Relaxed surfaces of Ti5Ta7C8 (R3m)

Miller indices refer to the conventional cell with roughly a = 6.2 Å, c = 22.3 Å. A slab's termination, or an adsorbate's site, needn't be the most stable one. Unless it was free, the lattice is the bulk crystal's, which may come from another functional.

A (20-25) slab (40 C, 35 Ta and 25 Ti atoms), relaxed in r2SCAN with the first 20 atoms held:
100
Lattice="6.211 0 0 -3.1055 17.2525 0 0 0 24.6119" pbc="T T F"
Ti 3.105 7.016 12.046
Ta 0 6.991 12.065
Ta -1.555 15.614 12.061
Ta 1.555 15.614 12.061
C 1.556 8.458 12.216
C 4.655 8.458 12.216
C 0 17.091 12.214
C 3.105 17.087 12.22
Ti 1.551 1.396 12.318
Ti 4.66 1.396 12.318
Ti 0 10.029 12.312
Ti 3.105 10.02 12.314
C 0 2.959 12.414
C 3.105 2.951 12.419
C -1.553 11.578 12.419
C 1.553 11.578 12.419
Ta 1.555 4.437 12.566
Ta 4.656 4.437 12.566
Ta 0 13.062 12.563
Ta 3.105 13.067 12.563
Ti 0 4.304 7.558
Ta 3.105 4.27 7.603
C 1.56 5.684 7.582
C 4.651 5.684 7.582
Ta -1.545 12.879 7.602
Ta 1.545 12.879 7.602
C 0 14.3 7.571
C 3.105 14.3 7.573
C 0 0.165 7.736
C 3.105 0.16 7.745
C -1.553 8.799 7.739
C 1.553 8.799 7.739
Ti 0 7.252 7.819
Ti 3.105 7.258 7.811
Ti -1.549 15.864 7.821
Ti 1.549 15.864 7.821
Ta 1.559 1.574 8.008
Ta 4.652 1.574 8.008
Ta 0 10.222 8.004
Ta 3.105 10.219 8.004
Ta 1.552 5.598 9.801
Ta 4.659 5.598 9.801
Ti 0 14.25 9.791
Ta 3.105 14.226 9.807
C 0 7.093 9.911
C 3.105 7.088 9.914
C -1.549 15.708 9.912
C 1.549 15.708 9.912
Ti 0 0.002 10.052
C 1.553 1.554 10.114
C 4.658 1.554 10.114
Ti 1.555 8.623 10.062
Ti 4.656 8.623 10.062
C 0 10.183 10.114
C 3.105 10.189 10.115
Ti 0 17.243 10.055
Ta 0 3.056 10.253
Ta 3.105 3.061 10.259
Ta -1.551 11.687 10.259
Ta 1.551 11.687 10.259
Ti 3.105 17.021 14.344
Ta 1.548 8.371 14.371
Ta 4.663 8.371 14.371
Ta 0 16.994 14.37
C 1.551 1.226 14.517
C 4.66 1.226 14.517
C 0 9.855 14.518
C 3.105 9.859 14.526
Ti 0 2.791 14.569
Ti 3.105 2.797 14.575
Ti -1.546 11.42 14.583
Ti 1.546 11.42 14.583
C 1.551 4.321 14.722
C 4.66 4.321 14.722
C 0 12.959 14.719
C 3.105 12.956 14.722
Ta 0 5.824 14.826
Ta 3.105 5.823 14.823
Ta -1.558 14.459 14.831
Ta 1.558 14.459 14.831
Ta 1.55 1.189 16.615
Ta 4.661 1.189 16.615
Ta 3.105 9.84 16.635
Ti 0 9.861 16.62
Ti 1.551 4.159 16.816
Ti 4.66 4.159 16.816
Ti 0 12.793 16.811
Ti 3.105 12.799 16.815
C 0 2.61 16.879
C 3.105 2.607 16.882
C -1.555 11.249 16.863
C 1.555 11.249 16.863
Ta 1.563 7.145 17.035
Ta 4.648 7.145 17.035
Ta 0 15.79 17.04
Ta 3.105 15.789 17.028
C 0 5.728 17.072
C 3.105 5.721 17.067
C -1.553 14.361 17.072
C 1.553 14.361 17.072

A (10-14) slab (24 C, 21 Ta and 15 Ti atoms), relaxed in r2SCAN with the first 20 atoms held:
60
Lattice="6.211 0 0 0 10.2837 0 0 0 25.4056" pbc="T T F"
Ta 1.551 3.925 11.305
Ta 4.66 3.925 11.305
C 0 2.443 11.494
C 3.105 2.45 11.487
Ti 1.555 0.905 11.742
Ti 4.656 0.905 11.742
C 0 9.647 11.989
C 3.105 9.645 11.996
Ta 1.555 8.174 12.17
Ta 4.656 8.174 12.17
Ta 0 5.798 13.23
Ta 3.105 5.803 13.228
C 1.553 4.319 13.421
C 4.658 4.319 13.421
Ti 0 2.786 13.662
Ti 3.105 2.778 13.667
C 1.556 1.233 13.92
C 4.655 1.233 13.92
Ta 0 10.053 14.101
Ti 3.105 10.073 14.076
Ta 1.55 0.116 7.576
Ta 4.661 0.116 7.576
C 0 8.991 7.595
C 3.105 8.995 7.594
Ti 1.549 7.448 7.995
Ti 4.662 7.448 7.995
C 0 5.878 8.078
C 3.105 5.881 8.078
Ta 1.548 4.486 8.42
Ta 4.663 4.486 8.42
Ta 0 2.072 9.378
Ta 3.105 2.067 9.376
C 1.554 0.56 9.579
C 4.657 0.56 9.579
Ti 0 9.293 9.857
Ti 3.105 9.31 9.853
C 1.549 7.766 10.062
C 4.662 7.766 10.062
Ti 0 6.322 10.267
Ta 3.105 6.304 10.286
Ta 1.559 7.684 15.124
Ta 4.652 7.684 15.124
C 0 6.201 15.349
C 3.105 6.202 15.351
Ti 1.546 4.664 15.557
Ti 4.665 4.664 15.557
C 3.105 3.127 15.832
C 0 3.099 15.856
Ta 1.551 1.62 16.005
Ta 4.66 1.62 16.005
Ta 0 9.493 16.993
Ta 3.105 9.493 17.005
C 1.554 8.09 17.342
C 4.657 8.09 17.342
Ti 0 6.523 17.421
Ti 3.105 6.53 17.422
Ti 0 3.615 17.838
Ta 3.105 3.599 17.83
C 1.562 4.971 17.81
C 4.649 4.971 17.81

A (0001) slab (16 C, 14 Ta and 10 Ti atoms), relaxed in r2SCAN with the first 16 atoms held:
40
Lattice="6.211 0 0 -3.1055 5.3788 0 0 0 27.203" pbc="T T F"
C 0 0 11.194
C 3.105 0 11.185
C -1.553 2.689 11.185
C 1.553 2.689 11.185
Ta 0 1.795 12.378
Ta 3.105 1.793 12.383
Ta -1.551 4.481 12.378
Ta 1.551 4.481 12.378
Ta 1.555 0.898 14.82
Ta 4.656 0.898 14.82
Ta 3.105 3.583 14.82
Ti 0 3.586 14.852
C 0 0 16.002
C -1.55 2.691 15.996
C 1.55 2.691 15.996
C 0 5.376 15.996
Ti 0 0 7.54
Ta 3.105 0.01 7.521
Ta 1.561 2.685 7.521
Ta 4.65 2.685 7.521
C 0 1.793 8.592
C 3.105 1.793 8.642
C -1.553 4.482 8.592
C 1.553 4.482 8.592
Ti 1.554 0.897 9.925
Ti 4.657 0.897 9.925
Ti 0 3.586 9.934
Ti 3.105 3.584 9.925
Ti 0 1.797 17.268
Ti 3.105 1.793 17.281
Ti -1.549 4.48 17.268
Ti 1.549 4.48 17.268
C 1.553 0.897 18.567
C 4.658 0.897 18.567
C 0 3.586 18.564
C 3.105 3.585 18.567
Ta 0 0 19.691
Ta -1.551 2.69 19.692
Ta 1.551 2.69 19.692
Ta 0 5.377 19.692

A (10-17) slab (32 C, 28 Ta and 20 Ti atoms), relaxed in r2SCAN with the first 35 atoms held:
80
Lattice="6.211 0 0 -3.1055 14.5547 0 0 0 26.8679" pbc="T T F"
Ta 3.105 3.128 11.247
Ti -1.555 8.237 11.395
Ti 1.555 8.237 11.395
Ta 0 13.35 11.534
Ta 3.105 13.354 11.531
C 0 6.816 12.042
C 3.105 6.816 12.049
C -1.553 11.974 12.11
C 1.553 11.974 12.11
Ta 1.555 5.444 12.606
Ta 4.656 5.444 12.606
Ti 0 10.56 12.748
Ti 3.105 10.553 12.755
Ta 1.551 1.117 12.897
Ta 4.66 1.117 12.897
C -1.556 9.131 13.408
C 1.556 9.131 13.408
C 0 14.298 13.464
C 3.105 14.293 13.472
Ti 3.105 7.78 13.941
Ta 0 7.767 13.97
Ti -1.551 12.875 14.119
Ti 1.551 12.875 14.119
Ta 0 3.433 14.257
Ta 3.105 3.438 14.255
C 1.553 2.058 14.834
C 4.658 2.058 14.834
C 0 11.454 14.773
C 3.105 11.455 14.766
Ta -1.55 10.082 15.33
Ta 1.55 10.082 15.33
Ti 0 0.643 15.472
Ti 3.105 0.636 15.479
Ta 1.555 5.755 15.621
Ta 4.656 5.755 15.621
Ta 1.551 6.298 7.591
Ta 4.66 6.298 7.591
C 0 4.953 7.982
C 3.105 4.955 7.979
Ti 1.545 3.597 8.768
Ti 4.666 3.597 8.768
Ta 0 8.676 8.862
Ta 3.105 8.678 8.86
C 0 2.118 9.284
C 3.105 2.116 9.277
C -1.553 7.336 9.395
C 1.553 7.336 9.395
Ta 1.545 0.854 9.964
Ta 4.666 0.854 9.964
Ti 0 5.895 10.074
Ti 3.105 5.911 10.063
Ta -1.554 11.049 10.222
Ta 1.554 11.049 10.222
C 1.547 4.474 10.683
C 4.664 4.474 10.683
C 0 9.689 10.722
C 3.105 9.69 10.722
Ti 0 3.139 11.261
C 0 4.392 16.202
C 3.105 4.396 16.202
C -1.553 13.73 16.185
C 1.553 13.73 16.185
Ti 0 12.396 16.625
Ta 3.105 12.394 16.637
Ti 1.548 2.975 16.809
Ti 4.663 2.975 16.809
Ta 0 8.027 16.912
Ta 3.105 8.029 16.924
C 0 1.535 17.505
C 3.105 1.551 17.476
C 1.555 6.76 17.616
C 4.656 6.76 17.616
Ta 1.551 0.222 18.007
Ta 4.66 0.222 18.007
Ti 0 5.279 18.122
Ti 3.105 5.289 18.122
C 1.56 3.91 18.899
C 4.651 3.91 18.899
Ti 0 2.616 19.289
Ta 3.105 2.595 19.276
